Relaxed crystal structures

La2O2(CO3) (C2/c), relaxed in r2SCAN:
{"group": "C2/c", "cell": {"a": 12.234, "b": 7.064, "c": 16.494, "beta": 104.3}, "sites": [["La", "8f", 0.0518, 0.0871, 0.4051], ["La", "8f", 0.1136, 0.4185, 0.5969], ["La", "8f", 0.2164, 0.419, 0.9055], ["C", "4e", 0, 0.804, 0.25], ["C", "8f", 0.1931, 0.223, 0.2498], ["O", "4e", 0, 0.9851, 0.25], ["O", "8f", 0.0235, 0.2838, 0.8205], ["O", "8f", 0.0667, 0.4157, 0.4475], ["O", "8f", 0.103, 0.0815, 0.559], ["O", "8f", 0.1248, 0.2682, 0.1799], ["O", "8f", 0.1743, 0.2658, 0.321], ["O", "8f", 0.2168, 0.3677, 0.7514], ["O", "8f", 0.2296, 0.0844, 0.9408]]}

La2MoO5 (P4/m), relaxed in r2SCAN:
{"group": "P4/m", "cell": {"a": 12.673, "c": 6.062}, "sites": [["La", "4j", 0.0954, 0.2717, 0], ["La", "4j", 0.2223, 0.613, 0], ["La", "4k", 0.1086, 0.7959, 0.5], ["La", "4k", 0.3024, 0.3892, 0.5], ["Mo", "2g", 0, 0, 0.185], ["Mo", "2h", 0.5, 0.5, 0.182], ["Mo", "4i", 0, 0.5, 0.2827], ["O", "4j", 0.098, 0.4646, 0], ["O", "4k", 0.1117, 0.4605, 0.5], ["O", "8l", 0.0436, 0.1454, 0.2692], ["O", "8l", 0.0499, 0.637, 0.2458], ["O", "8l", 0.2453, 0.2551, 0.2474], ["O", "8l", 0.3515, 0.5417, 0.2598]]}

La2GeS5 (P21/c), relaxed in r2SCAN:
{"group": "P2_1/c", "cell": {"a": 7.697, "b": 12.791, "c": 7.961, "beta": 101.33}, "sites": [["La", "4e", 0.1594, 0.1667, 0.1333], ["La", "4e", 0.2394, 0.5933, 0.0423], ["Ge", "4e", 0.338, 0.6166, 0.5921], ["S", "4e", 0.1297, 0.7054, 0.6966], ["S", "4e", 0.1365, 0.1206, 0.4979], ["S", "4e", 0.1713, 0.5272, 0.3823], ["S", "4e", 0.4198, 0.0068, 0.2827], ["S", "4e", 0.4641, 0.2319, 0.9511]]}

La2ZrS5 (Pnma), relaxed in r2SCAN:
{"group": "Pnma", "cell": {"a": 11.599, "b": 8.224, "c": 7.445}, "sites": [["La", "8d", 0.1724, 0.0013, 0.0529], ["Zr", "4c", 0.0093, 0.25, 0.5729], ["S", "4c", 0.0046, 0.25, 0.9417], ["S", "4c", 0.19, 0.25, 0.3576], ["S", "4c", 0.2932, 0.25, 0.8368], ["S", "8d", 0.0762, 0.5339, 0.6739]]}

La2ZrSe5 (Pnma), relaxed in r2SCAN:
{"group": "Pnma", "cell": {"a": 12.127, "b": 8.553, "c": 7.786}, "sites": [["La", "8d", 0.1736, -0.0004, 0.0509], ["Zr", "4c", 0.0091, 0.25, 0.5756], ["Se", "4c", 0.0049, 0.25, 0.9439], ["Se", "4c", 0.1887, 0.25, 0.3543], ["Se", "4c", 0.2922, 0.25, 0.8347], ["Se", "8d", 0.0775, 0.5357, 0.6736]]}

La2HfSe5 (Pnma), relaxed in r2SCAN:
{"group": "Pnma", "cell": {"a": 12.05, "b": 8.554, "c": 7.77}, "sites": [["La", "8d", 0.1723, -0.0001, 0.0561], ["Hf", "4c", 0.0086, 0.25, 0.5728], ["Se", "4c", 0.0057, 0.25, 0.9414], ["Se", "4c", 0.1898, 0.25, 0.3593], ["Se", "4c", 0.2929, 0.25, 0.8399], ["Se", "8d", 0.0741, 0.5351, 0.6756]]}

La2HfSe5 (Pnma), relaxed in r2SCANh:
{"group": "Pnma", "cell": {"a": 12.047, "b": 8.541, "c": 7.763}, "sites": [["La", "8d", 0.1724, -0.0001, 0.0552], ["Hf", "4c", 0.0084, 0.25, 0.5728], ["Se", "4c", 0.0057, 0.25, 0.9408], ["Se", "4c", 0.1894, 0.25, 0.3588], ["Se", "4c", 0.2928, 0.25, 0.8391], ["Se", "8d", 0.0745, 0.5352, 0.6751]]}

La2BiO5 (P21/c), relaxed in r2SCAN:
{"group": "P2_1/c", "cell": {"a": 9.864, "b": 7.71, "c": 7.077, "beta": 106.83}, "sites": [["La", "4e", 0.0169, 0.1279, 0.24], ["La", "4e", 0.3573, 0.1294, 0.051], ["Bi", "4e", 0.3197, 0.6078, 0.0621], ["O", "4e", 0.0993, 0.626, 0.984], ["O", "4e", 0.1082, 0.1159, 0.9406], ["O", "4e", 0.2825, 0.1, 0.3512], ["O", "4e", 0.3287, 0.6787, 0.3731], ["O", "4e", 0.4472, 0.1052, 0.7547]]}

La2ReO5 (I4/m), relaxed in r2SCAN:
{"group": "I4/m", "cell": {"a": 8.943, "c": 6.032}, "sites": [["La", "8h", 0.106, 0.3181, 0], ["Re", "4e", 0, 0, 0.314], ["O", "4d", 0, 0.5, 0.25], ["O", "16i", 0.0947, 0.8134, 0.242]]}
